Relaxed structures: Pm-3m Cu3Au(100) on Fm-3m MgO(100)

5 cells of Cu3Au(100) on 8 of MgO(100), with [02-1] along [001]; the film is strained by +0.5% and +0.5% in the plane and −0.6% along its normal. The learned potential PET-MAD placed the film on the substrate, for up to three pairs of terminations. DFT then relaxed up to 6 Å on each side of the interface, with the rest of the substrate held and the rest of the film rigid, and the same atoms of each slab alone.

The interface (20 Au, 60 Cu, 72 Mg and 72 O atoms), relaxed in r2SCAN+rVV10:
224
Lattice="5.9181 5.9181 0 -5.9181 5.9181 0 0 0 46.08" pbc="T T F"
O 1.477 1.479 7.008
Mg -0.003 2.959 7.024
Mg 2.956 2.959 7.024
O -1.482 4.438 7.008
O 1.477 4.438 7.008
O 4.436 4.438 7.008
Mg -2.962 5.918 7.024
Mg -0.003 5.918 7.024
Mg 2.956 5.918 7.024
Mg 5.915 5.918 7.024
O -1.482 7.397 7.008
O 1.477 7.398 7.008
O 4.436 7.397 7.008
Mg -0.003 8.877 7.024
Mg 2.956 8.877 7.024
O 1.477 10.357 7.008
Mg 1.477 1.479 9.112
O -0.003 2.958 9.131
O 2.956 2.959 9.131
Mg -1.482 4.439 9.112
Mg 1.477 4.439 9.112
Mg 4.436 4.439 9.112
O -2.962 5.918 9.131
O -0.003 5.918 9.131
O 2.956 5.918 9.131
O 5.915 5.918 9.131
Mg -1.482 7.397 9.112
Mg 1.477 7.397 9.112
Mg 4.436 7.397 9.112
O -0.003 8.877 9.131
O 2.956 8.877 9.131
Mg 1.477 10.357 9.112
O 1.478 1.479 11.224
Mg -0.002 2.959 11.207
Mg 2.957 2.959 11.207
O -1.481 4.438 11.224
O 1.478 4.438 11.224
O 4.437 4.438 11.224
Mg -2.961 5.918 11.207
Mg -0.002 5.918 11.207
Mg 2.957 5.918 11.207
Mg 5.916 5.918 11.207
O -1.481 7.397 11.224
O 1.478 7.397 11.224
O 4.437 7.397 11.224
Mg -0.002 8.877 11.207
Mg 2.957 8.877 11.207
O 1.478 10.356 11.224
O 0 0 13.306
Mg -1.48 1.48 13.306
Mg 1.48 1.48 13.306
O -2.959 2.959 13.306
O 0 2.959 13.306
O 2.959 2.959 13.306
Mg -4.439 4.439 13.306
Mg -1.48 4.439 13.306
Mg 1.479 4.439 13.306
Mg 4.439 4.439 13.306
O -2.959 5.918 13.306
O 0 5.918 13.306
O 2.959 5.918 13.306
Mg -1.48 7.398 13.306
Mg 1.479 7.398 13.306
O 0 8.877 13.306
Mg 0 0 15.399
O -1.48 1.48 15.399
O 1.48 1.48 15.399
Mg -2.959 2.959 15.399
Mg 0 2.959 15.399
Mg 2.959 2.959 15.399
O -4.439 4.439 15.399
O -1.48 4.439 15.399
O 1.479 4.439 15.399
O 4.439 4.439 15.399
Mg -2.959 5.918 15.399
Mg 0 5.918 15.399
Mg 2.959 5.918 15.399
O -1.48 7.398 15.399
O 1.479 7.398 15.399
Mg 0 8.877 15.399
O 0 0 17.491
Mg -1.48 1.48 17.491
Mg 1.48 1.48 17.491
O -2.959 2.959 17.491
O 0 2.959 17.491
O 2.959 2.959 17.491
Mg -4.439 4.439 17.491
Mg -1.48 4.439 17.491
Mg 1.479 4.439 17.491
Mg 4.439 4.439 17.491
O -2.959 5.918 17.491
O 0 5.918 17.491
O 2.959 5.918 17.491
Mg -1.48 7.398 17.491
Mg 1.479 7.398 17.491
O 0 8.877 17.491
Mg 0.001 0 19.589
Mg 0 2.959 19.59
Mg 2.959 2.96 19.589
O -4.439 4.438 19.588
O -1.482 4.439 19.587
O 1.48 4.441 19.587
O 4.439 4.439 19.587
Mg -2.959 5.918 19.59
Mg -0.001 5.918 19.589
Mg 2.959 5.918 19.59
O -4.437 7.397 19.587
O -1.48 7.399 19.587
O 1.479 7.397 19.587
O 4.438 7.396 19.587
Mg 0 8.877 19.588
Mg 2.959 8.876 19.589
Mg -1.474 1.479 21.688
Mg 1.48 1.486 21.687
O -0.001 2.958 21.67
Mg -4.434 4.442 21.682
Mg -1.48 4.433 21.687
Mg 1.473 4.439 21.686
Mg 4.435 4.444 21.682
O -2.96 5.919 21.694
O -0.004 5.93 21.687
O 2.96 5.919 21.695
Mg -1.486 7.394 21.682
Mg 1.483 7.392 21.682
O -2.948 8.88 21.687
O -0.001 8.877 21.689
O 2.948 8.873 21.688
O 0.003 11.825 21.688
Mg 0.015 0.032 23.793
O -1.464 1.473 23.766
O 1.485 1.495 23.762
Mg -2.928 2.947 23.794
Mg -0.001 2.962 23.819
Mg 2.925 2.972 23.793
O -1.486 4.425 23.757
O 1.465 4.445 23.755
Mg -2.958 5.917 23.831
Mg -0.011 5.886 23.793
Mg 2.958 5.918 23.831
O -1.467 7.402 23.81
O 1.475 7.412 23.807
Mg -0.001 8.875 23.753
O -1.476 10.342 23.807
O 1.463 10.352 23.804
Cu -1.381 7.644 25.949
Cu 1.361 10.094 25.946
Cu -1.228 10.257 25.939
Cu 1.223 7.515 25.956
Cu -0.8 1.171 26.287
Cu 1.731 2.214 26.299
Cu -1.834 3.697 26.311
Cu 0.687 4.725 26.318
Cu -2.993 5.925 26.523
Cu 2.914 5.883 26.522
Au -0.037 8.874 27.87
Cu -0.053 2.943 28.019
Au 2.366 4.026 28.137
Au -1.129 5.369 28.135
Au -4.888 6.447 28.113
Au 3.445 7.781 28.116
Cu -3.592 4.162 28.21
Cu 4.66 5.314 28.206
Cu 1.159 6.498 28.206
Cu -2.407 7.665 28.202
Cu -0.665 1.202 30.005
Cu 1.696 2.327 30.01
Cu -1.793 3.558 30.008
Cu 0.565 4.692 30.014
Cu -3.009 5.911 29.999
Cu 2.911 5.909 30.001
Cu -0.609 7.132 29.995
Cu 1.692 8.304 29.993
Cu -1.782 9.431 29.994
Cu 0.518 10.608 29.992
Cu -0.048 2.948 31.894
Cu -3.599 4.132 31.894
Au 2.319 4.132 31.894
Au -1.232 5.315 31.894
Cu 4.686 5.315 31.894
Au -4.783 6.499 31.894
Cu 1.135 6.499 31.894
Cu -2.416 7.683 31.894
Au 3.503 7.683 31.894
Au -0.048 8.866 31.894
Cu -0.64 1.173 33.746
Cu 1.727 2.356 33.746
Cu -1.824 3.54 33.746
Cu 0.543 4.723 33.746
Cu -3.007 5.907 33.746
Cu 2.911 5.907 33.746
Cu -0.64 7.091 33.746
Cu 1.727 8.274 33.746
Cu -1.824 9.458 33.746
Cu 0.543 10.642 33.746
Cu -0.05 2.948 35.587
Cu -3.601 4.132 35.587
Au 2.318 4.132 35.577
Au -1.233 5.315 35.577
Cu 4.685 5.316 35.587
Au -4.783 6.499 35.577
Cu 1.134 6.499 35.587
Cu -2.417 7.683 35.587
Au 3.502 7.682 35.577
Au -0.049 8.866 35.577
Cu -0.639 1.179 37.427
Cu 1.721 2.358 37.427
Cu -1.83 3.542 37.427
Cu 0.544 4.729 37.427
Cu -3.007 5.913 37.427
Cu 2.905 5.909 37.427
Cu -0.646 7.093 37.427
Cu 1.728 8.28 37.427
Cu -1.823 9.464 37.427
Cu 0.538 10.643 37.427
Cu -0.051 2.95 39.135
Cu -3.602 4.134 39.135
Cu 4.684 5.318 39.135
Cu 1.133 6.501 39.135
Cu -2.418 7.685 39.135
Au 2.316 4.132 39.273
Au -1.235 5.316 39.273
Au -4.785 6.499 39.273
Au 3.5 7.683 39.273
Au -0.051 8.866 39.273

The strained slab of Pm-3m Cu3Au(100) alone (20 Au and 60 Cu atoms), relaxed in r2SCAN+rVV10:
80
Lattice="5.9181 5.9181 0 -5.9181 5.9181 0 0 0 25.92" pbc="T T F"
Cu -0.641 1.172 6.418
Cu 1.725 2.357 6.418
Cu -1.825 3.54 6.418
Cu 0.542 4.723 6.418
Cu -3.009 5.907 6.418
Cu 2.909 5.907 6.418
Cu -0.642 7.091 6.418
Cu 1.726 8.274 6.418
Cu -1.825 9.458 6.418
Cu 0.542 10.642 6.418
Cu -0.05 2.948 8.215
Cu -3.6 4.132 8.215
Au 2.318 4.132 8.236
Au -1.233 5.315 8.236
Cu 4.685 5.315 8.215
Au -4.784 6.499 8.236
Cu 1.134 6.499 8.215
Cu -2.417 7.683 8.215
Au 3.501 7.683 8.236
Au -0.049 8.866 8.236
Cu -0.641 1.173 10.121
Cu 1.726 2.357 10.121
Cu -1.825 3.54 10.121
Cu 0.543 4.724 10.121
Cu -3.008 5.907 10.121
Cu 2.909 5.907 10.121
Cu -0.642 7.091 10.121
Cu 1.726 8.275 10.121
Cu -1.825 9.458 10.121
Cu 0.542 10.642 10.121
Cu -0.049 2.948 12.012
Cu -3.6 4.132 12.012
Au 2.319 4.132 12.012
Au -1.232 5.316 12.012
Cu 4.686 5.316 12.012
Au -4.783 6.499 12.012
Cu 1.135 6.499 12.012
Cu -2.416 7.683 12.012
Au 3.502 7.683 12.012
Au -0.049 8.867 12.012
Cu -0.641 1.173 13.864
Cu 1.727 2.357 13.864
Cu -1.824 3.54 13.864
Cu 0.543 4.724 13.864
Cu -3.008 5.907 13.864
Cu 2.91 5.907 13.864
Cu -0.641 7.091 13.864
Cu 1.727 8.275 13.864
Cu -1.824 9.458 13.864
Cu 0.543 10.642 13.864
Cu -0.05 2.949 15.705
Cu -3.601 4.132 15.705
Au 2.318 4.132 15.694
Au -1.233 5.316 15.694
Cu 4.684 5.316 15.705
Au -4.784 6.499 15.694
Cu 1.133 6.5 15.705
Cu -2.417 7.683 15.705
Au 3.502 7.683 15.694
Au -0.049 8.867 15.694
Cu -0.64 1.179 17.545
Cu 1.721 2.358 17.545
Cu -1.83 3.542 17.545
Cu 0.544 4.73 17.545
Cu -3.007 5.913 17.545
Cu 2.904 5.909 17.545
Cu -0.646 7.093 17.545
Cu 1.727 8.281 17.545
Cu -1.824 9.464 17.545
Cu 0.537 10.644 17.545
Cu -0.051 2.951 19.253
Cu -3.602 4.135 19.253
Cu 4.683 5.318 19.253
Cu 1.132 6.502 19.253
Cu -2.418 7.685 19.253
Au 2.316 4.132 19.391
Au -1.235 5.316 19.391
Au -4.786 6.5 19.391
Au 3.5 7.683 19.391
Au -0.051 8.867 19.391

The interface (20 Au, 60 Cu, 72 Mg and 72 O atoms), relaxed in r2SCAN+rVV10:
224
Lattice="5.9181 5.9181 0 -5.9181 5.9181 0 0 0 46.08" pbc="T T F"
O 1.477 1.479 6.867
Mg -0.003 2.959 6.883
Mg 2.956 2.959 6.883
O -1.482 4.438 6.867
O 1.477 4.438 6.867
O 4.436 4.438 6.867
Mg -2.962 5.918 6.883
Mg -0.003 5.918 6.883
Mg 2.956 5.918 6.883
Mg 5.915 5.918 6.883
O -1.482 7.397 6.867
O 1.477 7.398 6.867
O 4.436 7.397 6.867
Mg -0.003 8.877 6.883
Mg 2.956 8.877 6.883
O 1.477 10.357 6.867
Mg 1.477 1.479 8.971
O -0.003 2.958 8.99
O 2.956 2.959 8.99
Mg -1.482 4.439 8.971
Mg 1.477 4.439 8.971
Mg 4.436 4.439 8.971
O -2.962 5.918 8.99
O -0.003 5.918 8.99
O 2.956 5.918 8.99
O 5.915 5.918 8.99
Mg -1.482 7.397 8.971
Mg 1.477 7.397 8.971
Mg 4.436 7.397 8.971
O -0.003 8.877 8.99
O 2.956 8.877 8.99
Mg 1.477 10.357 8.971
O 1.478 1.479 11.083
Mg -0.002 2.959 11.066
Mg 2.957 2.959 11.066
O -1.481 4.438 11.083
O 1.478 4.438 11.083
O 4.437 4.438 11.083
Mg -2.961 5.918 11.066
Mg -0.002 5.918 11.066
Mg 2.957 5.918 11.066
Mg 5.916 5.918 11.066
O -1.481 7.397 11.083
O 1.478 7.397 11.083
O 4.437 7.397 11.083
Mg -0.002 8.877 11.066
Mg 2.957 8.877 11.066
O 1.478 10.356 11.083
O 0 0 13.166
Mg -1.48 1.48 13.166
Mg 1.48 1.48 13.166
O -2.959 2.959 13.166
O 0 2.959 13.166
O 2.959 2.959 13.166
Mg -4.439 4.439 13.166
Mg -1.48 4.439 13.166
Mg 1.479 4.439 13.166
Mg 4.439 4.439 13.166
O -2.959 5.918 13.166
O 0 5.918 13.166
O 2.959 5.918 13.166
Mg -1.48 7.398 13.166
Mg 1.479 7.398 13.166
O 0 8.877 13.166
Mg 0 0 15.258
O -1.48 1.48 15.258
O 1.48 1.48 15.258
Mg -2.959 2.959 15.258
Mg 0 2.959 15.258
Mg 2.959 2.959 15.258
O -4.439 4.439 15.258
O -1.48 4.439 15.258
O 1.479 4.439 15.258
O 4.439 4.439 15.258
Mg -2.959 5.918 15.258
Mg 0 5.918 15.258
Mg 2.959 5.918 15.258
O -1.48 7.398 15.258
O 1.479 7.398 15.258
Mg 0 8.877 15.258
O 0 0 17.351
Mg -1.48 1.48 17.351
Mg 1.48 1.48 17.351
O -2.959 2.959 17.351
O 0 2.959 17.351
O 2.959 2.959 17.351
Mg -4.439 4.439 17.351
Mg -1.48 4.439 17.351
Mg 1.479 4.439 17.351
Mg 4.439 4.439 17.351
O -2.959 5.918 17.351
O 0 5.918 17.351
O 2.959 5.918 17.351
Mg -1.48 7.398 17.351
Mg 1.479 7.398 17.351
O 0 8.877 17.351
O -1.478 1.48 19.45
O 1.479 1.48 19.45
Mg -2.96 2.96 19.449
Mg 0 5.918 19.449
Mg 2.959 5.919 19.449
O 1.479 7.398 19.445
Mg -0.001 8.877 19.45
Mg 0.001 0.002 19.451
Mg 0.001 2.958 19.451
Mg 2.957 2.958 19.451
O -4.439 4.441 19.45
O -1.48 4.439 19.453
O 1.479 4.437 19.45
O 4.438 4.439 19.453
Mg -2.961 5.92 19.451
O -1.482 7.398 19.451
Mg -1.481 4.44 21.55
O 0.002 5.92 21.544
O 2.957 5.922 21.543
Mg 1.478 7.399 21.541
O 0 8.874 21.545
O 2.955 8.877 21.544
O 0.008 0.01 21.558
Mg -1.48 1.48 21.551
Mg 1.477 1.481 21.553
O 2.949 2.95 21.56
O 0.008 2.951 21.558
Mg -4.441 4.441 21.552
Mg 1.48 4.44 21.552
Mg 4.439 4.439 21.55
O -2.97 5.929 21.56
Mg -1.481 7.396 21.554
Mg -2.966 2.973 23.647
O -1.481 4.438 23.626
O 1.487 4.451 23.647
Mg 2.972 5.923 23.646
O 4.429 7.402 23.646
O -1.477 10.356 23.627
O 1.472 10.354 23.648
Mg -0.022 2.966 23.665
Mg 2.961 2.98 23.668
Mg -2.942 5.917 23.67
Mg 0.005 5.905 23.65
O -1.474 7.387 23.653
O 1.478 7.401 23.667
Mg -0.015 8.872 23.65
Mg -0.005 11.818 23.669
O 1.469 1.487 23.791
Cu 1.357 1.571 26.164
Au 1.336 7.505 26.344
Au 0.137 3.967 26.421
Au -3.397 5.099 26.427
Au 4.858 6.32 26.406
Au -2.193 8.703 26.445
Cu -1.059 6.334 26.524
Cu -2.2 2.762 26.594
Cu 2.499 5.113 26.558
Cu 0.151 9.892 26.559
Cu -0.384 2.16 28.243
Cu 1.905 3.305 28.242
Cu -5.174 5.784 28.238
Cu -2.864 6.916 28.238
Cu -1.624 4.563 28.283
Cu 4.292 4.561 28.283
Cu 0.735 5.755 28.267
Cu 3.08 6.907 28.275
Cu -0.413 8.083 28.272
Cu 1.909 9.249 28.28
Cu -2.213 2.773 30.11
Cu 2.513 5.127 30.118
Cu -1.047 6.321 30.125
Cu 0.143 9.88 30.119
Cu 1.332 1.586 30.151
Au 0.152 3.956 30.16
Au -3.416 5.134 30.16
Au 4.879 6.331 30.166
Au 1.331 7.501 30.194
Au -2.218 8.681 30.154
Cu -0.446 2.178 32.05
Cu 1.921 3.362 32.05
Cu -1.63 4.546 32.05
Cu 4.288 4.546 32.05
Cu -5.181 5.729 32.05
Cu 0.737 5.729 32.05
Cu -2.814 6.913 32.05
Cu 3.105 6.913 32.05
Cu -0.446 8.097 32.05
Cu 1.921 9.28 32.05
Cu 1.329 1.587 33.903
Cu -2.222 2.77 33.903
Au 0.145 3.954 33.903
Au -3.405 5.137 33.903
Cu 2.513 5.137 33.903
Cu -1.038 6.321 33.903
Au 4.88 6.321 33.903
Au 1.329 7.505 33.903
Au -2.222 8.688 33.903
Cu 0.145 9.872 33.903
Cu -0.448 2.178 35.743
Cu 1.919 3.36 35.743
Cu -1.631 4.543 35.743
Cu 4.287 4.545 35.743
Cu -5.182 5.727 35.743
Cu 0.736 5.729 35.743
Cu -2.815 6.912 35.743
Cu 3.103 6.911 35.743
Cu -0.448 8.094 35.743
Cu 1.92 9.28 35.743
Cu 1.328 1.587 37.6
Cu -2.223 2.77 37.6
Au 0.145 3.954 37.592
Au -3.406 5.138 37.592
Cu 2.512 5.137 37.6
Cu -1.039 6.321 37.6
Au 4.879 6.322 37.592
Au 1.329 7.505 37.592
Au -2.222 8.689 37.592
Cu 0.145 9.872 37.6
Cu -0.449 2.177 39.385
Cu 1.918 3.361 39.385
Cu -1.633 4.545 39.385
Cu 4.286 4.544 39.385
Cu -5.184 5.729 39.385
Cu 0.735 5.728 39.385
Cu -2.816 6.912 39.385
Cu 3.102 6.912 39.385
Cu -0.449 8.096 39.385
Cu 1.918 9.279 39.385

The strained slab of Pm-3m Cu3Au(100) alone (20 Au and 60 Cu atoms), relaxed in r2SCAN+rVV10:
80
Lattice="5.9181 5.9181 0 -5.9181 5.9181 0 0 0 25.92" pbc="T T F"
Au 0.136 3.964 6.422
Au -3.415 5.147 6.422
Au 4.87 6.331 6.422
Au 1.319 7.515 6.422
Au -2.232 8.698 6.422
Cu 1.319 1.596 6.534
Cu -2.232 2.78 6.534
Cu 2.503 5.147 6.534
Cu -1.048 6.331 6.534
Cu 0.135 9.882 6.534
Cu -0.456 2.188 8.274
Cu 1.911 3.372 8.274
Cu -1.64 4.556 8.274
Cu 4.278 4.556 8.274
Cu -5.191 5.739 8.274
Cu 0.728 5.739 8.274
Cu -2.823 6.923 8.274
Cu 3.095 6.923 8.274
Cu -0.456 8.106 8.274
Cu 1.911 9.29 8.274
Cu 1.32 1.597 10.133
Cu -2.231 2.78 10.133
Cu 2.503 5.147 10.133
Cu -1.048 6.331 10.133
Cu 0.136 9.882 10.133
Au 0.136 3.964 10.173
Au -3.415 5.147 10.173
Au 4.87 6.331 10.173
Au 1.32 7.515 10.173
Au -2.231 8.698 10.173
Cu -0.456 2.188 12.055
Cu 1.912 3.372 12.055
Cu -1.639 4.556 12.055
Cu 4.279 4.556 12.055
Cu -5.19 5.739 12.055
Cu 0.728 5.739 12.055
Cu -2.823 6.923 12.055
Cu 3.095 6.923 12.055
Cu -0.456 8.107 12.055
Cu 1.912 9.29 12.055
Cu 1.32 1.597 13.908
Cu -2.231 2.78 13.908
Au 0.136 3.964 13.908
Au -3.415 5.148 13.908
Cu 2.503 5.148 13.908
Cu -1.047 6.331 13.908
Au 4.871 6.331 13.908
Au 1.32 7.515 13.908
Au -2.231 8.698 13.908
Cu 0.136 9.882 13.908
Cu -0.457 2.188 15.748
Cu 1.91 3.37 15.748
Cu -1.641 4.554 15.748
Cu 4.277 4.555 15.748
Cu -5.192 5.737 15.748
Cu 0.727 5.739 15.748
Cu -2.824 6.923 15.748
Cu 3.094 6.921 15.748
Cu -0.457 8.104 15.748
Cu 1.91 9.29 15.748
Cu 1.319 1.597 17.605
Cu -2.232 2.78 17.605
Au 0.136 3.965 17.598
Au -3.415 5.148 17.598
Cu 2.503 5.148 17.605
Cu -1.048 6.331 17.605
Au 4.87 6.332 17.598
Au 1.319 7.515 17.598
Au -2.232 8.699 17.598
Cu 0.135 9.882 17.605
Cu -0.458 2.187 19.39
Cu 1.909 3.371 19.39
Cu -1.642 4.555 19.39
Cu 4.276 4.554 19.39
Cu -5.193 5.739 19.39
Cu 0.725 5.738 19.39
Cu -2.825 6.922 19.39
Cu 3.092 6.922 19.39
Cu -0.458 8.106 19.39
Cu 1.909 9.289 19.39
